Relaxed structures from a DFT study of RuOF4 adsorbed on Ru(0001)

They can include metastable forms and reference structures, such as a clean host or a free molecule. Learned potentials proposed many of the starting structures, and made any amorphous part.

A slab (F4ORu65), relaxed in rev-vdW-DF2 with the first 32 atoms held:
70
Lattice="10.8425 0 0 -5.4212 9.3898 0 0 0 22.5" pbc="T T F"
Ru 0 1.565 6
Ru 2.711 1.565 6
Ru 5.421 1.565 6
Ru 8.132 1.565 6
Ru -1.355 3.912 6
Ru 1.355 3.912 6
Ru 4.066 3.912 6
Ru 6.777 3.912 6
Ru -2.711 6.26 6
Ru 0 6.26 6
Ru 2.711 6.26 6
Ru 5.421 6.26 6
Ru -4.066 8.607 6
Ru -1.355 8.607 6
Ru 1.355 8.607 6
Ru 4.066 8.607 6
Ru 1.355 0.783 8.138
Ru 4.066 0.783 8.138
Ru 6.777 0.783 8.138
Ru 9.487 0.783 8.138
Ru 0 3.13 8.138
Ru 2.711 3.13 8.138
Ru 5.421 3.13 8.138
Ru 8.132 3.13 8.138
Ru -1.355 5.477 8.138
Ru 1.355 5.477 8.138
Ru 4.066 5.477 8.138
Ru 6.777 5.477 8.138
Ru -2.711 7.825 8.138
Ru 0 7.825 8.138
Ru 2.711 7.825 8.138
Ru 5.421 7.825 8.138
Ru 4.073 3.88 10.222
Ru 2.695 6.277 10.243
Ru 0.003 1.557 10.265
Ru 2.712 1.568 10.284
Ru 5.438 1.563 10.275
Ru 8.137 1.564 10.284
Ru -1.351 3.916 10.265
Ru 1.367 3.903 10.278
Ru 6.774 3.912 10.301
Ru -2.71 6.261 10.282
Ru 0 6.255 10.271
Ru 5.426 6.271 10.267
Ru -4.067 8.6 10.279
Ru -1.342 8.603 10.278
Ru 1.364 8.613 10.286
Ru 4.076 8.599 10.296
Ru 1.369 0.794 12.322
Ru 4.067 0.759 12.325
Ru 6.764 0.819 12.335
Ru 9.492 0.811 12.33
Ru -0.011 3.125 12.326
Ru 2.723 3.13 12.345
Ru 8.155 3.113 12.334
Ru 3.991 5.421 12.258
Ru -1.333 5.485 12.325
Ru 1.329 5.466 12.314
Ru -0.002 7.825 12.328
Ru -2.646 7.867 12.325
Ru 5.435 3.134 12.411
Ru 6.844 5.46 12.387
Ru 2.73 7.784 12.369
Ru 5.444 7.912 12.418
O 4.391 4.276 13.859
Ru 5.065 6.158 14.345
F 3.226 7.155 14.362
F 6.895 5.354 14.479
F 5.758 8.074 14.494
F 4.811 5.992 16.21

A slab (F4ORu65), relaxed in rev-vdW-DF2 with the first 32 atoms held:
70
Lattice="10.8425 0 0 -5.4212 9.3898 0 0 0 22.5" pbc="T T F"
Ru 0 1.565 6
Ru 2.711 1.565 6
Ru 5.421 1.565 6
Ru 8.132 1.565 6
Ru -1.355 3.912 6
Ru 1.355 3.912 6
Ru 4.066 3.912 6
Ru 6.777 3.912 6
Ru -2.711 6.26 6
Ru 0 6.26 6
Ru 2.711 6.26 6
Ru 5.421 6.26 6
Ru -4.066 8.607 6
Ru -1.355 8.607 6
Ru 1.355 8.607 6
Ru 4.066 8.607 6
Ru 1.355 0.783 8.138
Ru 4.066 0.783 8.138
Ru 6.777 0.783 8.138
Ru 9.487 0.783 8.138
Ru 0 3.13 8.138
Ru 2.711 3.13 8.138
Ru 5.421 3.13 8.138
Ru 8.132 3.13 8.138
Ru -1.355 5.477 8.138
Ru 1.355 5.477 8.138
Ru 4.066 5.477 8.138
Ru 6.777 5.477 8.138
Ru -2.711 7.825 8.138
Ru 0 7.825 8.138
Ru 2.711 7.825 8.138
Ru 5.421 7.825 8.138
Ru -0.003 1.567 10.264
Ru 2.713 1.567 10.263
Ru 5.423 1.56 10.251
Ru 8.131 1.576 10.27
Ru -1.365 3.908 10.27
Ru 1.362 3.906 10.276
Ru 4.069 3.915 10.287
Ru 6.78 3.911 10.302
Ru -2.705 6.261 10.251
Ru 0.01 6.256 10.276
Ru 2.713 6.258 10.271
Ru 5.421 6.256 10.287
Ru -4.067 8.604 10.263
Ru -1.357 8.609 10.269
Ru 1.363 8.601 10.276
Ru 4.075 8.605 10.276
Ru 6.782 0.728 12.319
Ru 1.345 0.789 12.328
Ru 4.061 0.76 12.308
Ru 9.495 0.78 12.327
Ru 0.006 3.125 12.327
Ru 2.667 3.108 12.324
Ru -1.305 5.5 12.319
Ru 1.346 5.474 12.323
Ru -2.693 7.841 12.307
Ru -0.003 7.827 12.319
Ru 2.708 7.835 12.323
Ru 5.419 7.873 12.324
Ru 5.325 3.053 12.372
Ru 8.154 3.117 12.438
Ru 4.065 5.478 12.377
Ru 6.795 5.599 12.372
O 7.979 3.215 14.334
F 5.282 2.467 14.414
Ru 6.37 4.148 14.442
F 4.465 5.25 14.386
F 7.291 5.925 14.413
F 6.082 4.316 16.298
